Relaxed structures from a DFT study of O on As's site next to O on As's site in GaAs (F-43m)

They can include metastable forms, forms that only their symmetry keeps from distorting, and reference structures, such as a clean host or a free molecule. Many lattices were held, and may come from another functional. Learned potentials proposed many of the starting structures, and made any amorphous part.

A supercell with the defect (106 As, 108 Ga and 2 O atoms, charge +2), relaxed in r2SCAN:
216
Lattice="0 0 -17.0037 17.0042 0 0 0 -17.0043 0" pbc="T T T"
Ga 14.128 -14.128 -16.977
Ga 11.336 -11.336 -16.996
Ga 8.543 -8.543 -16.977
Ga 5.951 -5.951 -16.75
Ga 16.716 -16.716 -16.749
As 1.5 -4.168 -15.798
As 4.167 -1.5 -15.798
As 1.435 -15.557 -15.568
As 7.079 -15.592 -15.595
As 12.736 -15.584 -15.587
As 4.247 -12.766 -15.597
As 9.912 -12.758 -15.592
As 15.584 -12.736 -15.587
As 1.42 -9.906 -15.597
As 7.087 -9.936 -15.587
As 12.758 -9.913 -15.592
As 4.231 -7.115 -15.568
As 9.935 -7.087 -15.587
As 15.592 -7.079 -15.594
As 7.115 -4.231 -15.568
As 12.766 -4.247 -15.597
As 9.906 -1.42 -15.597
As 15.557 -1.436 -15.568
Ga 5.664 -14.181 -14.176
Ga 11.323 -14.166 -14.16
Ga 2.834 -11.336 -14.189
Ga 8.505 -11.349 -14.16
Ga 14.166 -11.323 -14.16
Ga 0.004 -8.491 -14.176
Ga 11.349 -8.505 -14.16
Ga 14.181 -5.664 -14.176
Ga 2.839 -5.588 -14.234
Ga 0.08 -2.829 -14.235
Ga 5.587 -2.839 -14.234
Ga 11.336 -2.834 -14.189
Ga 2.829 -0.08 -14.235
Ga 8.491 -0.004 -14.176
Ga 14.135 -16.979 -14.139
Ga 16.979 -14.135 -14.139
Ga 5.693 -8.537 -14.139
Ga 8.537 -5.693 -14.139
As 4.236 -15.629 -12.806
As 9.908 -15.593 -12.752
As 7.078 -12.763 -12.752
As 12.75 -12.75 -12.752
As 1.422 -12.74 -12.751
As 4.246 -9.932 -12.751
As 9.921 -9.921 -12.751
As 15.593 -9.908 -12.752
As 12.763 -7.078 -12.752
As 1.431 -7.042 -12.806
As 4.246 -4.246 -12.762
As 9.932 -4.246 -12.751
As 15.629 -4.236 -12.806
As 1.422 -1.422 -12.763
As 7.042 -1.431 -12.806
As 12.74 -1.422 -12.751
As 15.579 -15.579 -12.745
As 7.092 -7.093 -12.746
Ga 2.834 -14.19 -11.359
Ga 2.835 -8.482 -11.359
Ga 0.009 -5.659 -11.355
Ga 8.482 -2.834 -11.359
Ga 14.19 -2.834 -11.359
Ga 5.659 -0.009 -11.356
Ga 11.324 -17.003 -11.327
Ga 17.001 -17.001 -11.34
Ga 8.496 -14.176 -11.329
Ga 14.161 -14.161 -11.323
Ga 5.67 -11.348 -11.326
Ga 11.336 -11.336 -11.329
Ga 17.003 -11.324 -11.327
Ga 8.511 -8.511 -11.323
Ga 14.176 -8.496 -11.329
Ga 5.672 -5.672 -11.34
Ga 11.348 -5.67 -11.326
Ga 2.834 -2.834 -11.334
As 1.416 -15.585 -9.928
As 7.072 -15.599 -9.922
As 12.747 -15.588 -9.915
As 4.242 -12.763 -9.917
As 9.916 -12.755 -9.918
As 15.588 -12.747 -9.915
As 1.424 -9.908 -9.918
As 7.083 -9.923 -9.915
As 12.755 -9.916 -9.918
As 4.252 -7.086 -9.928
As 9.923 -7.083 -9.915
As 15.598 -7.072 -9.922
As 1.417 -4.25 -9.925
As 7.086 -4.252 -9.928
As 12.763 -4.242 -9.918
As 4.25 -1.417 -9.925
As 9.908 -1.424 -9.918
As 15.585 -1.416 -9.928
Ga 0.003 -14.165 -8.501
Ga 5.659 -14.181 -8.495
Ga 11.33 -14.171 -8.497
Ga 2.834 -11.336 -8.477
Ga 8.501 -11.342 -8.497
Ga 14.171 -11.33 -8.497
Ga 0.008 -8.491 -8.496
Ga 5.665 -8.506 -8.5
Ga 11.342 -8.501 -8.497
Ga 2.838 -5.667 -8.514
Ga 8.506 -5.665 -8.5
Ga 14.181 -5.659 -8.495
Ga 0 -2.83 -8.514
Ga 5.667 -2.838 -8.514
Ga 11.336 -2.834 -8.477
Ga 2.83 0 -8.514
Ga 8.491 -0.008 -8.496
Ga 14.165 -0.002 -8.501
As 4.238 -15.604 -7.074
As 9.91 -15.592 -7.083
As 15.583 -15.583 -7.091
As 1.422 -12.779 -7.053
As 7.079 -12.76 -7.083
As 12.75 -12.75 -7.084
As 4.244 -9.891 -7.052
As 9.92 -9.92 -7.084
As 15.591 -9.91 -7.083
As 1.428 -7.068 -7.075
As 7.087 -7.087 -7.09
As 12.76 -7.079 -7.083
As 4.261 -4.261 -7.102
As 9.891 -4.245 -7.052
As 15.603 -4.238 -7.075
As 1.403 -1.404 -7.104
As 7.068 -1.428 -7.075
As 12.779 -1.422 -7.053
Ga 16.993 -16.993 -5.676
Ga 8.493 -14.178 -5.661
Ga 14.167 -14.167 -5.672
Ga 0.004 -11.329 -5.669
Ga 5.663 -11.343 -5.668
Ga 11.335 -11.336 -5.664
Ga 8.504 -8.504 -5.672
Ga 14.178 -8.493 -5.661
Ga 0.009 -5.658 -5.654
Ga 5.677 -5.677 -5.675
Ga 11.343 -5.663 -5.668
Ga 2.833 -2.832 -5.734
Ga 5.658 -0.01 -5.654
Ga 11.328 -0.004 -5.669
Ga 2.83 -14.225 -5.616
Ga 2.837 -8.446 -5.616
Ga 8.446 -2.837 -5.616
Ga 14.225 -2.83 -5.617
As 12.749 -15.589 -4.254
As 15.589 -12.749 -4.254
As 7.082 -9.921 -4.254
As 9.921 -7.082 -4.254
As 1.461 -4.205 -4.259
As 4.205 -1.461 -4.259
As 1.398 -15.678 -4.17
As 7.066 -15.604 -4.243
As 4.241 -12.765 -4.247
As 9.913 -12.757 -4.25
As 1.425 -9.906 -4.248
As 12.757 -9.913 -4.25
As 15.604 -7.066 -4.243
As 4.268 -6.992 -4.17
As 6.992 -4.269 -4.17
As 12.765 -4.242 -4.248
As 9.906 -1.425 -4.248
As 15.678 -1.398 -4.17
Ga 0.015 -14.151 -2.843
Ga 5.599 -14.235 -2.837
Ga 11.314 -14.191 -2.834
Ga 8.479 -11.357 -2.833
Ga 2.833 -11.335 -2.842
Ga 14.191 -11.314 -2.834
Ga 5.651 -8.52 -2.843
Ga 11.357 -8.48 -2.833
Ga 0.066 -8.437 -2.837
Ga 8.52 -5.651 -2.843
Ga 14.234 -5.6 -2.836
Ga 2.958 -5.41 -2.756
Ga 5.409 -2.959 -2.756
Ga 11.335 -2.833 -2.842
Ga 0.258 -2.707 -2.756
Ga 2.707 -0.257 -2.756
Ga 8.437 -0.066 -2.837
Ga 14.151 -0.015 -2.843
O 3.923 -3.924 -1.775
O 1.744 -1.743 -1.773
As 15.536 -15.536 -1.453
As 7.133 -7.133 -1.452
As 4.153 -15.701 -1.423
As 9.875 -15.624 -1.429
As 7.046 -12.797 -1.428
As 1.413 -12.742 -1.419
As 12.742 -12.743 -1.43
As 4.254 -9.93 -1.419
As 9.928 -9.928 -1.429
As 15.624 -9.875 -1.429
As 1.513 -6.972 -1.423
As 12.796 -7.047 -1.428
As 9.93 -4.254 -1.419
As 15.701 -4.153 -1.423
As 6.972 -1.513 -1.423
As 12.742 -1.413 -1.419
Ga 2.833 -2.833 -0.526
Ga 11.318 -17.002 -0.005
Ga 2.836 -14.166 -0.036
Ga 8.493 -14.179 -0.008
Ga 5.67 -11.354 -0.005
Ga 17.002 -11.318 -0.005
Ga 2.831 -8.506 -0.036
Ga 14.179 -8.493 -0.008
Ga 0.001 -5.667 -0.003
Ga 11.354 -5.67 -0.005
Ga 8.506 -2.831 -0.036
Ga 14.166 -2.836 -0.036
Ga 5.667 -0.002 -0.003
